Relaxed structures from a DFT study of the reaction SiH2* → SiH* + H* (decomposition of an adsorbed fragment; the group's H moves to a surface Si atom that is two bonds from its site) bridging the two atoms of one dimer (Si and Si) on otherwise clean Si(001)-2×1

They can include metastable forms and reference structures, such as a clean host or a free molecule. Learned potentials proposed many of the starting structures, and made any amorphous part.

A slab (H34Si113), relaxed in r2SCAN+rVV10 with the first 64 atoms held:
147
Lattice="15.3748 0 0 0 15.3748 0 0 0 25" pbc="T T F"
H 1.922 0.789 6
H 5.766 0.789 6
H 9.609 0.789 6
H 13.453 0.789 6
H 1.922 3.055 6
H 5.766 3.055 6
H 9.609 3.055 6
H 13.453 3.055 6
H 1.922 4.633 6
H 5.766 4.633 6
H 9.609 4.633 6
H 13.453 4.633 6
H 1.922 6.899 6
H 5.766 6.899 6
H 9.609 6.899 6
H 13.453 6.899 6
H 1.922 8.476 6
H 5.766 8.476 6
H 9.609 8.476 6
H 13.453 8.476 6
H 1.922 10.742 6
H 5.766 10.742 6
H 9.609 10.742 6
H 13.453 10.742 6
H 1.922 12.32 6
H 5.766 12.32 6
H 9.609 12.32 6
H 13.453 12.32 6
H 1.922 14.586 6
H 5.766 14.586 6
H 9.609 14.586 6
H 13.453 14.586 6
Si 1.922 1.922 6.968
Si 5.766 1.922 6.968
Si 9.609 1.922 6.968
Si 13.453 1.922 6.968
Si 1.922 5.766 6.968
Si 5.766 5.766 6.968
Si 9.609 5.766 6.968
Si 13.453 5.766 6.968
Si 1.922 9.609 6.968
Si 5.766 9.609 6.968
Si 9.609 9.609 6.968
Si 13.453 9.609 6.968
Si 1.922 13.453 6.968
Si 5.766 13.453 6.968
Si 9.609 13.453 6.968
Si 13.453 13.453 6.968
Si 0 1.922 8.327
Si 3.844 1.922 8.327
Si 7.687 1.922 8.327
Si 11.531 1.922 8.327
Si 0 5.766 8.327
Si 3.844 5.766 8.327
Si 7.687 5.766 8.327
Si 11.531 5.766 8.327
Si 0 9.609 8.327
Si 3.844 9.609 8.327
Si 7.687 9.609 8.327
Si 11.531 9.609 8.327
Si 0 13.453 8.327
Si 3.844 13.453 8.327
Si 7.687 13.453 8.327
Si 11.531 13.453 8.327
Si 3.862 0.001 9.685
Si 11.545 -0.001 9.686
Si 15.313 0 9.679
Si 3.902 3.842 9.677
Si 7.667 3.845 9.684
Si 11.582 3.847 9.689
Si 15.354 3.841 9.683
Si 3.864 7.686 9.683
Si 7.644 7.691 9.694
Si 11.547 7.688 9.689
Si 15.318 7.684 9.677
Si 3.904 11.533 9.676
Si 7.671 11.531 9.686
Si 11.586 11.53 9.683
Si 15.361 11.532 9.681
Si 7.63 15.372 9.687
Si 1.891 0 10.938
Si 1.95 3.842 10.937
Si 1.895 7.686 10.938
Si 1.953 11.533 10.937
Si 9.585 0 10.955
Si 9.625 3.861 10.956
Si 9.597 7.704 10.978
Si 9.637 11.536 10.954
Si 5.738 0 11.141
Si 13.427 0 11.135
Si 5.785 3.836 11.13
Si 13.477 3.835 11.137
Si 5.744 7.687 11.135
Si 13.435 7.669 11.129
Si 5.784 11.541 11.13
Si 13.48 11.531 11.126
Si 1.92 1.921 12.266
Si 9.603 1.931 12.273
Si 1.921 5.763 12.263
Si 9.63 5.785 12.303
Si 1.925 9.609 12.261
Si 9.601 9.635 12.308
Si 9.569 13.449 12.282
Si 1.921 13.454 12.265
Si 5.764 1.923 12.55
Si 13.453 5.749 12.544
Si 5.748 5.755 12.53
Si 5.748 9.616 12.527
Si 13.483 9.603 12.511
Si 13.468 13.45 12.535
Si 5.764 13.458 12.549
Si 13.45 1.914 12.55
Si 0.104 1.811 13.802
Si 7.789 1.812 13.808
Si 3.735 2.028 13.801
Si 11.421 2.01 13.803
Si 3.733 5.653 13.8
Si 11.435 5.664 13.808
Si 7.761 5.802 13.798
Si 0.105 5.866 13.794
Si 0.113 9.495 13.794
Si 7.76 9.625 13.777
Si 11.481 9.574 13.774
Si 3.735 9.718 13.797
Si 3.736 13.346 13.797
Si 11.441 13.389 13.786
Si 7.785 13.514 13.8
Si 0.109 13.56 13.802
Si 2.85 -0.001 14.534
Si 10.491 0 14.536
Si 0.991 3.84 14.534
Si 2.855 7.686 14.53
Si 0.989 11.527 14.532
Si 8.71 3.818 14.554
Si 10.93 7.655 14.931
Si 10.713 11.469 14.898
Si 8.369 7.724 14.995
Si 8.321 11.552 14.983
Si 10.928 3.833 15.244
Si 8.276 15.353 15.239
Si 0.627 -0.001 15.262
Si 3.215 3.84 15.263
Si 0.63 7.68 15.252
Si 3.212 11.532 15.256
H 7.846 11.547 16.395
Si 9.693 7.888 16.9
H 9.655 6.396 17.186

A slab (H34Si113), relaxed in r2SCAN+rVV10 with the first 64 atoms held:
147
Lattice="15.3748 0 0 0 15.3748 0 0 0 25" pbc="T T F"
H 1.922 0.789 6
H 5.766 0.789 6
H 9.609 0.789 6
H 13.453 0.789 6
H 1.922 3.055 6
H 5.766 3.055 6
H 9.609 3.055 6
H 13.453 3.055 6
H 1.922 4.633 6
H 5.766 4.633 6
H 9.609 4.633 6
H 13.453 4.633 6
H 1.922 6.899 6
H 5.766 6.899 6
H 9.609 6.899 6
H 13.453 6.899 6
H 1.922 8.476 6
H 5.766 8.476 6
H 9.609 8.476 6
H 13.453 8.476 6
H 1.922 10.742 6
H 5.766 10.742 6
H 9.609 10.742 6
H 13.453 10.742 6
H 1.922 12.32 6
H 5.766 12.32 6
H 9.609 12.32 6
H 13.453 12.32 6
H 1.922 14.586 6
H 5.766 14.586 6
H 9.609 14.586 6
H 13.453 14.586 6
Si 1.922 1.922 6.968
Si 5.766 1.922 6.968
Si 9.609 1.922 6.968
Si 13.453 1.922 6.968
Si 1.922 5.766 6.968
Si 5.766 5.766 6.968
Si 9.609 5.766 6.968
Si 13.453 5.766 6.968
Si 1.922 9.609 6.968
Si 5.766 9.609 6.968
Si 9.609 9.609 6.968
Si 13.453 9.609 6.968
Si 1.922 13.453 6.968
Si 5.766 13.453 6.968
Si 9.609 13.453 6.968
Si 13.453 13.453 6.968
Si 0 1.922 8.327
Si 3.844 1.922 8.327
Si 7.687 1.922 8.327
Si 11.531 1.922 8.327
Si 0 5.766 8.327
Si 3.844 5.766 8.327
Si 7.687 5.766 8.327
Si 11.531 5.766 8.327
Si 0 9.609 8.327
Si 3.844 9.609 8.327
Si 7.687 9.609 8.327
Si 11.531 9.609 8.327
Si 0 13.453 8.327
Si 3.844 13.453 8.327
Si 7.687 13.453 8.327
Si 11.531 13.453 8.327
Si 3.865 0 9.686
Si 7.629 -0.001 9.686
Si 11.545 0 9.686
Si 15.315 0.001 9.678
Si 3.901 3.84 9.676
Si 7.673 3.845 9.688
Si 11.584 3.847 9.691
Si 15.356 3.842 9.683
Si 3.863 7.687 9.683
Si 7.639 7.689 9.689
Si 11.548 7.687 9.687
Si 15.315 7.685 9.678
Si 3.904 11.533 9.678
Si 7.668 11.532 9.683
Si 11.586 11.53 9.683
Si 15.358 11.532 9.683
Si 1.893 0.001 10.938
Si 1.951 3.842 10.938
Si 1.893 7.686 10.937
Si 1.952 11.531 10.939
Si 9.632 11.534 10.946
Si 9.632 3.859 10.967
Si 9.592 7.699 10.966
Si 9.583 15.371 10.955
Si 13.429 0.003 11.132
Si 5.786 3.83 11.127
Si 13.48 3.838 11.138
Si 5.743 7.688 11.134
Si 13.432 7.677 11.134
Si 5.786 11.539 11.133
Si 13.478 11.53 11.132
Si 5.741 15.371 11.145
Si 1.923 1.921 12.266
Si 9.606 1.924 12.278
Si 1.919 5.764 12.263
Si 9.632 5.79 12.308
Si 1.922 9.608 12.264
Si 9.608 9.624 12.281
Si 9.576 13.445 12.275
Si 1.924 13.454 12.265
Si 5.739 5.751 12.52
Si 13.456 5.753 12.545
Si 5.756 9.614 12.532
Si 13.468 9.605 12.528
Si 13.469 13.456 12.532
Si 5.765 1.92 12.552
Si 13.454 1.916 12.55
Si 5.774 13.454 12.556
Si 0.108 1.812 13.803
Si 7.79 1.806 13.816
Si 3.737 2.028 13.803
Si 11.428 2.023 13.808
Si 3.731 5.652 13.798
Si 11.442 5.679 13.812
Si 7.75 5.783 13.781
Si 0.107 5.869 13.797
Si 0.108 9.495 13.799
Si 7.786 9.631 13.766
Si 11.443 9.615 13.767
Si 3.737 9.718 13.797
Si 3.741 13.347 13.798
Si 11.439 13.411 13.769
Si 7.804 13.507 13.807
Si 0.111 13.56 13.8
Si 10.496 0.019 14.542
Si 0.994 3.841 14.534
Si 2.855 7.687 14.529
Si 0.988 11.526 14.533
Si 2.854 15.372 14.538
Si 8.711 3.809 14.556
Si 10.905 7.669 14.932
Si 8.369 7.707 14.965
Si 10.756 11.515 14.96
Si 8.361 11.55 14.998
Si 10.93 3.846 15.24
Si 8.281 15.35 15.245
Si 3.216 3.841 15.264
Si 0.631 7.682 15.258
Si 3.212 11.532 15.254
Si 0.629 15.373 15.262
H 7.849 11.525 16.398
Si 9.654 7.702 16.895
H 9.633 6.197 17.072
